Relaxed structures: P63/mmc Ti(10-11) on P4/nmm ThOS(001)

3 cells of Ti(10-11) on 3 of ThOS(001), with [2-1-1-3] along [110]; the film is strained by +3.6% and −2.0% in the plane and −1.1% along its normal. The learned potential PET-MAD placed the film on the substrate, for up to three pairs of terminations. DFT then relaxed up to 6 Å on each side of the interface, with the rest of the substrate held and the rest of the film rigid, and the same atoms of each slab alone.

The interface (O24S24Th24Ti36), relaxed in r2SCAN+rVV10:
108
Lattice="3.9669 3.9669 0 -7.9338 3.9669 0 0 0 51.2" pbc="T T F"
S -5.957 3.97 6.572
S -1.99 3.97 6.572
S 1.977 3.97 6.572
Th -0.001 1.981 7.702
Th -3.968 5.948 7.702
Th -0.001 5.948 7.702
O -1.981 1.984 9.033
O -7.931 3.967 9.031
O -3.965 3.967 9.031
O 0.002 3.967 9.031
O -5.948 5.951 9.033
O -1.981 5.951 9.033
Th -5.95 3.969 10.373
Th -1.983 3.969 10.373
Th 1.984 3.969 10.373
S -3.967 1.983 11.459
S 0 1.983 11.459
S -3.967 5.95 11.459
S -5.95 3.967 13.336
S -1.983 3.967 13.336
S 1.983 3.967 13.336
Th -3.967 1.983 14.423
Th 0 1.983 14.423
Th -3.967 5.95 14.423
O 0 0 15.774
O -1.983 1.983 15.774
O 1.983 1.983 15.774
O -3.967 3.967 15.774
O 0 3.967 15.774
O -1.983 5.95 15.774
Th -5.95 3.967 17.125
Th -1.983 3.967 17.125
Th 1.983 3.967 17.125
S -3.967 1.983 18.212
S 0 1.983 18.212
S -3.967 5.95 18.212
S -5.95 3.967 20.089
S -1.983 3.967 20.089
S 1.983 3.967 20.089
Th -3.967 1.983 21.176
Th 0 1.983 21.176
Th -3.967 5.95 21.176
O 0 0 22.527
O -1.983 1.983 22.527
O 1.983 1.983 22.527
O -3.967 3.967 22.527
O 0 3.967 22.527
O -1.983 5.95 22.527
Th -5.95 3.967 23.878
Th -1.983 3.967 23.878
Th 1.983 3.967 23.878
S -3.967 1.983 24.965
S 0 1.983 24.965
S -3.967 5.95 24.965
S -5.95 3.967 26.842
S -1.983 3.967 26.842
S 1.983 3.967 26.842
Th -3.968 1.99 27.865
Th 0.007 1.981 27.851
Th -3.967 5.949 27.872
O 0.004 0.01 29.271
O -1.97 1.988 29.274
O 1.979 1.98 29.262
O -3.966 3.966 29.311
O 0.005 3.968 29.258
O -1.982 5.953 29.31
Th 1.984 3.968 30.539
Th -5.961 3.975 30.579
Th -1.958 3.954 30.553
S 0.102 5.853 31.905
S -4.121 6.053 31.864
S 0.064 2.029 31.958
Ti -1.922 2.123 33.492
Ti -5.958 5.838 33.649
Ti -3.884 7.854 33.59
Ti -0.025 4.09 33.684
Ti -2.865 4.939 33.704
Ti -4.937 3.097 33.914
Ti 2.193 3.938 35.646
Ti -2.941 2.755 35.797
Ti -4.319 5.281 35.799
Ti -0.119 2.298 35.943
Ti -1.359 5.078 36.031
Ti -6.75 3.736 36.075
Ti 1.904 1.96 37.911
Ti -4.71 3.266 37.911
Ti 0.591 4.578 37.896
Ti -0.543 0.459 38.288
Ti -1.866 3.104 38.288
Ti -3.188 5.748 38.288
Ti 0.204 2.66 40.094
Ti -6.407 3.982 40.094
Ti -1.118 5.305 40.094
Ti -2.266 1.157 40.485
Ti -3.588 3.801 40.485
Ti -4.91 6.446 40.485
Ti -0.201 0.708 42.275
Ti -1.523 3.352 42.275
Ti -2.845 5.997 42.275
Ti 1.283 3.133 42.723
Ti -5.328 4.455 42.723
Ti -0.039 5.778 42.723
Ti -1.867 1.442 44.333
Ti -3.19 4.086 44.333
Ti -4.512 6.731 44.333
Ti 0.93 1.28 44.739
Ti -0.392 3.924 44.739
Ti -1.714 6.569 44.739

The strained slab of P63/mmc Ti(10-11) alone (Ti36), relaxed in r2SCAN+rVV10:
36
Lattice="3.9669 3.9669 0 -7.9338 3.9669 0 0 0 25.6" pbc="T T F"
Ti -1.195 1.927 7.193
Ti -2.518 4.571 7.192
Ti -3.841 7.215 7.191
Ti 1.599 1.643 7.601
Ti -5.012 2.966 7.602
Ti 0.278 4.289 7.601
Ti -2.879 2.7 9.277
Ti 2.411 4.024 9.276
Ti -4.202 5.345 9.277
Ti -0.053 2.432 9.688
Ti -6.665 3.753 9.687
Ti -1.376 5.076 9.687
Ti -4.622 3.309 11.506
Ti 0.667 4.631 11.506
Ti -5.944 5.953 11.506
Ti -0.489 0.48 11.895
Ti -1.812 3.124 11.895
Ti -3.134 5.769 11.895
Ti 0.258 2.681 13.701
Ti -6.353 4.003 13.701
Ti -1.064 5.325 13.701
Ti -2.212 1.177 14.091
Ti -3.534 3.822 14.091
Ti -4.856 6.466 14.091
Ti -0.146 0.728 15.881
Ti -1.469 3.373 15.881
Ti -2.791 6.017 15.881
Ti 1.337 3.154 16.33
Ti -5.274 4.476 16.33
Ti 0.015 5.798 16.33
Ti -1.813 1.462 17.94
Ti -3.136 4.106 17.94
Ti -4.458 6.751 17.94
Ti 0.984 1.3 18.345
Ti -0.338 3.945 18.345
Ti -1.66 6.589 18.345
